Relaxed structures: amorphous Si60Mg35B5 oxide

A learned potential made each cell by melting and quenching, and DFT then relaxed it at 0 K.

A cell of the glass, with its volume free (B2Mg13O62Si23), relaxed in r2SCAN+rVV10:
100
Lattice="10.7832 0 0 0 10.7832 0 0 0 10.7832" pbc="T T T"
O 10.194 0.593 0.009
Mg 10.577 5.116 0.234
O 6.964 10.453 0.182
Mg 5.302 2.895 0.345
O 7.502 6.599 0.316
Si 5.519 10.604 0.846
Si 2.311 3.106 0.974
Mg 8.687 0.008 1.144
Si 8.016 2.914 1.059
O 9.343 3.787 1.091
O 2.565 10.023 1.137
O 10.115 6.721 1.185
O 1.098 4.071 1.251
O 6.766 4.069 1.337
O 3.763 3.825 1.452
Si 6.767 5.702 1.55
Si 8.659 7.279 1.493
Mg 0.164 8.597 1.516
O 5.251 1.261 1.559
O 8.84 8.848 1.696
O 5.212 9.246 1.709
O 5.204 5.97 1.805
O 2.079 1.778 1.853
O 7.946 1.693 2.091
Si 1.883 0.22 2.224
Si 4.043 5.069 2.525
O 0.396 10.473 2.472
O 7.805 6.386 2.61
Mg 10.504 3.547 2.772
O 2.704 5.913 2.75
B 4.731 9.116 2.972
O 1.211 8.057 3.15
O 3.921 8.099 3.352
Mg 6.185 1.555 3.475
Si 2.535 7.292 3.597
O 2.64 10.724 3.646
O 5.084 10.101 3.866
O 4.504 4.502 3.956
O 10.419 4.935 4.055
O 10.03 2.149 4.151
Mg 0.71 9.563 4.25
O 6.791 3.331 4.334
O 9.568 10.23 4.612
Si 3.914 0.163 4.66
O 6.435 5.995 4.725
O 7.326 8.653 4.657
O 4.558 1.634 4.797
O 7.321 0.661 4.87
Si 5.842 4.486 4.89
Si 10.326 0.911 5.095
O 2.418 7.057 5.201
Si 8.013 10.036 5.176
Mg 8.242 2.521 5.325
O 8.979 6.8 5.322
Si 7.411 7.153 5.306
Si 9.849 5.42 5.421
O 0.933 0.291 5.535
O 8.795 4.319 6.115
O 3.618 10.479 6.165
O 9.501 1.348 6.48
O 5.49 4.243 6.488
O 0.119 5.63 6.629
Si 2.619 7.503 6.739
Mg 4.438 1.425 6.828
O 6.866 7.266 6.834
O 8.271 9.851 6.811
O 4.216 7.809 6.914
Mg 1.896 10.662 7.231
O 1.654 8.661 7.28
B 8.332 4.264 7.451
Si 9.087 0.237 7.618
O 7.762 3.002 7.599
O 2.688 1.697 7.7
Si 5.527 7.501 7.741
O 2.275 6.252 7.752
Si 0.9 5.362 7.994
Si 5.107 4.487 8.054
O 3.575 4.092 8.181
O 5.763 1.245 8.258
O 1.08 3.768 8.307
O 10.491 10.527 8.255
O 8.382 5.205 8.367
O 5.441 6.02 8.504
Si 2.476 2.981 8.598
O 8.076 0.787 8.715
Si 7.001 2.192 8.809
O 6.194 8.393 8.887
Mg 7.446 6.663 9.128
Mg 6.375 10.294 9.091
O 5.832 3.558 9.176
Mg 1.34 7.755 9.189
O 0.335 6.023 9.35
O 1.869 10.671 9.515
Si 0.225 10.423 9.841
O 3.033 8.29 9.914
O 2.698 2.731 10.217
O 0.196 8.88 10.323
O 4.506 10.515 10.286
O 7.407 2.381 10.419
Si 3.02 9.792 10.369

A cell of the glass, with its volume free (B2Mg14O63Si23), relaxed in r2SCAN+rVV10:
102
Lattice="11.1061 0 0 0 11.1061 0 0 0 11.1061" pbc="T T T"
Si 2.146 6.306 0.064
Mg 10.257 6.928 0.261
O 7.887 7.699 0.33
Si 4.327 8.273 0.277
B 6.111 1.523 0.479
O 4.842 1.987 0.494
O 3.23 5.224 0.64
O 5.923 4.692 0.809
O 0.936 6.683 1.018
O 3.881 9.586 1.128
O 1.144 9.547 1.239
O 10.885 2.538 1.313
O 4.91 7.128 1.277
O 6.337 0.415 1.363
Si 4.661 5.506 1.364
O 8.864 4.355 1.504
Si 7.765 10.743 1.466
O 9.026 0.525 1.914
Mg 4.433 0.81 2.033
O 9.754 7.727 2.025
Si 8.159 7.883 1.984
Si 2.5 9.72 2.097
Si 10.058 3.552 2.258
O 7.606 9.39 2.298
Mg 7.214 4.911 2.393
Mg 0.506 8.007 2.594
O 2.816 0.047 2.773
O 7.299 6.836 2.786
O 4.598 4.981 2.897
O 11.1 4.544 3.007
O 2.388 8.496 3.168
O 9.346 2.673 3.438
Si 9.082 1.091 3.457
O 7.587 0.763 3.921
O 5.011 1.233 3.871
O 2.383 4.797 4.188
O 10.155 0.332 4.335
O 6.934 4.906 4.332
Si 0.782 4.91 4.353
Si 3.937 5.133 4.366
Mg 6.397 6.909 4.535
Mg 3.398 0.305 4.64
O 0.51 6.524 4.552
O 10.939 8.97 4.558
Si 6.307 1.142 4.817
O 4.335 6.597 4.886
Mg 3.16 8.148 4.912
O 4.142 9.717 5.341
O 1.342 0.01 5.425
O 4.653 4.044 5.4
Si 10.912 10.456 5.356
Si 6.335 4.069 5.527
O 6.553 8.524 5.454
O 6.699 2.513 5.614
O 0.372 3.908 5.55
Si 0.141 7.721 5.628
O 6.164 0.061 5.986
Si 5.603 9.631 6.062
O 1.596 8.277 6.24
O 3.288 1.431 6.301
Si 1.961 0.679 6.824
O 10.232 7.345 6.751
O 10.371 10.248 6.823
O 6.655 4.849 6.89
Si 0.963 3.53 7.029
Mg 4.025 3.047 7.185
O 2.425 4.194 7.241
O 0.975 1.902 7.328
O 5.442 9.444 7.689
O 2.365 10.479 7.718
Si 2.109 8.825 7.795
O 3.264 7.741 7.992
O 11.082 4.293 8.062
Mg 10.191 8.749 8.057
B 6.422 1.382 8.25
O 7.501 0.754 8.348
O 5.386 2.119 8.349
Mg 3.072 5.823 8.253
Si 6.16 5.269 8.378
O 6.01 6.873 8.386
O 4.654 4.666 8.666
Si 6.019 8.428 8.758
O 0.915 8.787 8.871
O 7.641 8.759 8.959
O 7.096 4.598 9.471
Si 0.323 4.596 9.605
O 1.624 5.665 9.722
Mg 8.573 1.034 9.913
O 9.578 2.627 10.118
O 9.93 8.638 10.167
O 5.373 8.713 10.235
O 0.955 3.233 10.26
Mg 5.579 3.455 10.287
O 10.18 5.329 10.305
Si 8.354 8.851 10.39
O 11.045 0.583 10.479
Mg 0.514 9.854 10.525
Mg 8.561 4.172 10.617
O 3 7.615 10.727
Si 10.954 2.141 10.821
O 7.092 2.06 10.851
O 8.122 10.375 10.987

A cell of the glass, with its volume free (B2Mg13O62Si23), relaxed in r2SCAN+rVV10:
100
Lattice="10.7098 0 0 0 10.7098 0 0 0 10.7098" pbc="T T T"
O 4.025 1.681 0.073
O 10.304 2.467 0.098
Si 1.245 5.67 0.133
O 10.377 6.035 0.179
Mg 2.423 8.768 0.347
O 8.831 10.472 0.321
O 6.615 9.036 0.567
O 0.623 0.089 0.715
O 7.759 5.289 0.833
O 4.201 8.033 0.893
O 6.173 2.757 1.224
Si 0.255 1.633 1.361
O 1.677 5.349 1.648
O 1.613 2.327 1.711
Mg 4.517 6.255 1.873
Si 7.714 6.022 2.314
O 1.985 9.036 2.342
O 4.344 4.416 2.362
O 6.282 6.803 2.414
O 8.789 7.301 2.393
Si 5.3 3.187 2.52
O 10.081 1.128 2.613
Mg 6.125 8.799 2.667
O 6.566 0.125 3.073
O 4.529 1.825 3.057
Mg 2.65 2.395 3.227
Si 1.646 5.794 3.191
Mg 0.743 10.345 3.17
Mg 8.571 0.133 3.252
O 3.013 6.74 3.273
O 8.127 5.003 3.427
Si 2.931 8.412 3.485
O 0.375 6.696 3.628
O 4.401 8.989 3.625
Si 9.717 7.618 3.681
O 9.889 9.236 3.706
O 6.321 3.07 3.832
Si 6.068 1.386 4.034
O 1.802 4.432 4.096
O 1.762 0.952 4.309
O 6.861 8.572 4.552
O 7.791 1.409 4.739
O 2.142 8.498 4.93
Mg 7.396 4.295 5.011
O 8.987 7.045 5.107
Mg 5.373 9.756 5.184
O 5.27 1.021 5.401
Si 7.349 7.363 5.47
B 1.354 1.277 5.553
O 6.437 6.043 5.551
Si 1.867 4.101 5.749
B 8.192 0.897 5.924
O 1.251 2.604 5.942
O 3.445 3.955 6.086
O 8.901 4.128 6.346
Mg 4.729 5.464 6.377
Si 2.827 8.319 6.397
O 7.528 10.516 6.446
O 1.08 0.301 6.486
O 9.31 1.424 6.532
O 1.058 5.228 6.547
O 4.059 9.326 6.515
Mg 9.895 5.819 6.604
Mg 4.515 2.337 6.68
O 5.9 3.816 6.928
O 3.274 6.825 6.853
O 7.497 7.934 7.006
O 9.765 9.25 6.954
Si 9.19 2.858 7.309
Si 8.194 9.338 7.364
O 1.594 8.698 7.486
Si 0.446 9.919 7.458
Mg 1.676 6.456 8.097
O 3.972 1.204 8.177
O 7.861 2.572 8.216
O 10.419 3.177 8.28
Si 6.688 3.673 8.329
O 10.39 6.712 8.314
Mg 4.223 9.976 8.277
O 7.354 5.058 8.839
O 7.904 9.717 8.881
O 10.705 10.59 8.876
O 5.293 8.739 9.101
O 1.75 1.931 9.348
O 5.639 3.175 9.438
Si 3.094 1.106 9.566
Si 0.583 2.983 9.615
Si 9.9 7.127 9.791
O 2.879 10.217 9.76
O 1.378 4.386 9.86
O 8.292 7.226 9.858
O 2.064 6.857 10.107
O 6.462 0.758 10.231
Si 7.308 5.972 10.167
Si 7.384 10.163 10.336
O 5.795 6.516 10.381
O 10.551 8.529 10.354
Si 10.303 10.127 10.38
Si 5.396 8.104 10.522
Si 5.583 2.063 10.607

A cell of the glass, with its volume free (B2Mg14O63Si23), relaxed in r2SCAN+rVV10:
102
Lattice="11.0631 0 0 0 11.0631 0 0 0 11.0631" pbc="T T T"
O 6.101 2.401 0.118
Si 3.948 5.917 0.232
O 8.082 8.202 0.242
O 4.837 9.952 0.543
O 1.968 3 1.037
O 8.73 2.834 1.141
O 4.751 4.741 1.108
O 3.046 6.822 1.12
O 10.656 7.793 1.154
O 9.615 10.914 1.169
Si 7.203 2.432 1.314
Mg 1.644 7.93 1.499
O 2.268 9.727 1.653
Si 3.833 10.101 1.832
O 7.18 0.864 1.89
Mg 0.519 10.95 1.906
O 3.986 0.699 2.083
Mg 7.677 7.71 2.116
O 6.54 6.271 2.271
Si 8.447 10.961 2.285
Si 5.773 4.919 2.388
B 10.463 7.215 2.418
O 6.588 3.493 2.465
Si 1.513 2.88 2.573
O 0.425 1.722 2.677
Mg 9.755 2.698 2.76
O 7.97 9.514 2.791
O 0.657 6.789 2.899
O 0.639 4.191 3.132
O 9.331 7.178 3.082
O 4.358 9.25 3.127
O 2.868 2.784 3.419
O 9.258 0.573 3.559
Si 3.847 1.48 3.574
O 0.137 9.779 3.563
O 5.039 4.802 3.861
Si 1.04 5.553 3.922
O 2.595 5.662 4.233
Mg 9.291 8.91 4.174
O 2.885 0.403 4.34
O 5.147 1.845 4.329
O 8.592 2.832 4.389
Mg 6.564 3.088 4.599
Si 4.706 8.811 4.633
Si 4.096 5.699 4.817
O 4.61 7.219 4.809
B 0.479 9.507 4.823
Si 8.763 1.326 4.921
O 6.162 9.324 4.993
O 7.318 0.701 5.293
O 0.225 5.745 5.306
O 10.899 8.316 5.282
O 3.738 9.447 5.807
O 8.597 9.506 5.831
O 1.214 10.167 5.768
Si 7.203 10.217 5.844
Si 2.719 10.766 5.763
O 9.777 1.092 6.155
Si 0.205 7.082 6.234
O 6.593 4.013 6.28
O 4.133 5.109 6.344
O 1.691 7.394 6.823
O 3.204 0.494 7.057
Si 5.529 4.623 7.23
O 6.495 10.462 7.304
O 10.284 6.899 7.496
Si 9.623 1.441 7.736
O 2.044 3.219 7.736
O 10.282 2.932 7.829
Mg 4.422 10.129 7.925
Mg 3.664 2.006 8.141
O 5.92 6.01 8.055
O 8.016 1.437 8.163
Mg 2.975 4.898 8.224
O 4.769 3.674 8.333
Si 2.219 7.908 8.286
O 3.537 6.946 8.393
Si 0.622 3.391 8.476
Si 6.842 0.374 8.591
O 2.472 9.451 8.596
O 10.375 0.432 8.735
O 0.555 5.017 8.695
O 5.469 8.651 8.839
O 5.287 0.757 8.94
Si 10.896 6.434 8.933
Si 5.103 7.105 8.92
O 1.108 7.382 9.354
Mg 0.818 10.374 9.462
O 0.727 2.712 9.917
O 7.389 10.647 9.9
O 9.793 6.605 10.079
O 10.32 9.253 10.112
O 3.35 1.932 10.202
O 3.326 4.963 10.157
Mg 9.286 10.932 10.325
Mg 4.677 3.513 10.403
O 5.161 6.79 10.528
Mg 6.361 9.061 10.596
Si 1.827 1.977 10.838
Si 9.63 8.036 10.882
Mg 4.947 0.801 10.988
O 1.253 0.481 11.056

A cell of the glass, with its volume free (B2Mg13O62Si23), relaxed in r2SCAN+rVV10:
100
Lattice="11.0147 0 0 0 11.0147 0 0 0 11.0147" pbc="T T T"
O 5.584 6.031 0.006
Si 0.52 10.181 0.32
O 5.873 3.275 0.375
O 2.481 4.319 0.351
Si 6.508 4.829 0.495
Si 0.701 7.434 0.759
Mg 5.82 7.764 0.767
O 2.285 7.931 0.843
O 9.963 2.339 0.977
Si 5.052 2.042 1.12
O 8.682 10.281 1.432
B 3.029 3.946 1.551
O 3.699 2.731 1.699
O 0.323 10.501 1.897
O 6.653 5.072 2.106
O 0.023 7.228 2.141
O 5.906 1.175 2.17
O 2.905 4.839 2.547
Si 9.813 10.665 2.504
Si 9.953 2.65 2.593
O 8.66 3.602 2.771
O 5.954 8.166 2.781
Mg 7.615 9.238 2.827
O 9.67 1.109 3.182
O 0.291 3.18 3.179
Si 7.681 4.76 3.29
B 6.136 0.725 3.482
O 8.469 6.134 3.744
Mg 10.926 8.194 3.755
O 9.546 9.638 3.75
O 7.11 10.851 3.777
O 4.164 6.537 4.045
Si 3.309 5.144 4.076
Si 5.128 7.84 4.143
O 5.302 1.2 4.447
O 4.274 3.948 4.585
O 6.838 4.408 4.618
O 1.611 8.285 4.631
O 4.155 9.076 4.621
Mg 8.678 0.415 4.951
Mg 0.588 3.687 4.97
O 1.97 5.147 5.006
O 8.323 2.234 5.152
Si 9.197 6.088 5.217
O 10.44 7.068 5.249
O 9.76 4.576 5.401
O 6.158 7.732 5.4
Si 5.57 4.105 5.545
Si 2.806 8.864 5.481
Mg 1.203 6.714 5.838
Si 5.315 1.303 6.058
Si 9.151 3.145 6.143
O 10.696 2.522 6.307
O 8.194 6.516 6.404
O 2.368 10.115 6.359
O 3.77 1.209 6.519
O 5.738 2.801 6.476
O 5.24 5.358 6.51
O 2.995 7.65 6.646
Si 7.031 7.563 6.738
O 6.306 0.256 6.821
O 9.007 0.143 7.05
O 7.583 9.001 7.192
Si 2.855 0.217 7.42
O 8.368 3.592 7.426
Si 7.595 10.591 7.596
Mg 10.636 1.242 7.734
O 1.176 6.561 7.999
Si 5.331 5.618 8.108
O 6.358 6.948 8.14
O 1.531 0.785 8.151
Si 2.723 7.169 8.177
O 3.822 6.076 8.576
O 3.839 10.796 8.649
O 5.935 4.393 8.871
O 9.688 5.838 8.964
Mg 8.792 3.978 9.177
O 0.923 4.295 9.159
Si 0.246 5.784 9.186
O 7.301 10.672 9.21
O 9.895 2.325 9.324
O 3.216 2.843 9.285
O 2.638 8.336 9.264
Mg 5.103 2.862 9.504
Mg 7.884 6.619 9.836
Mg 5.38 10.51 9.809
Mg 2.755 0.948 9.887
Si 1.999 3.507 10.064
O 10.57 0.169 10.491
Si 10.612 1.832 10.637
O 0.656 6.303 10.645
Mg 8.462 9.784 10.611
O 1.219 2.142 10.662
O 7.92 4.831 10.724
O 4.753 1.156 10.779
Si 3.001 8.873 10.754
O 7.525 8.175 10.905
O 2.109 10.318 10.911
O 10.975 8.725 10.953
O 4.563 9.11 10.968
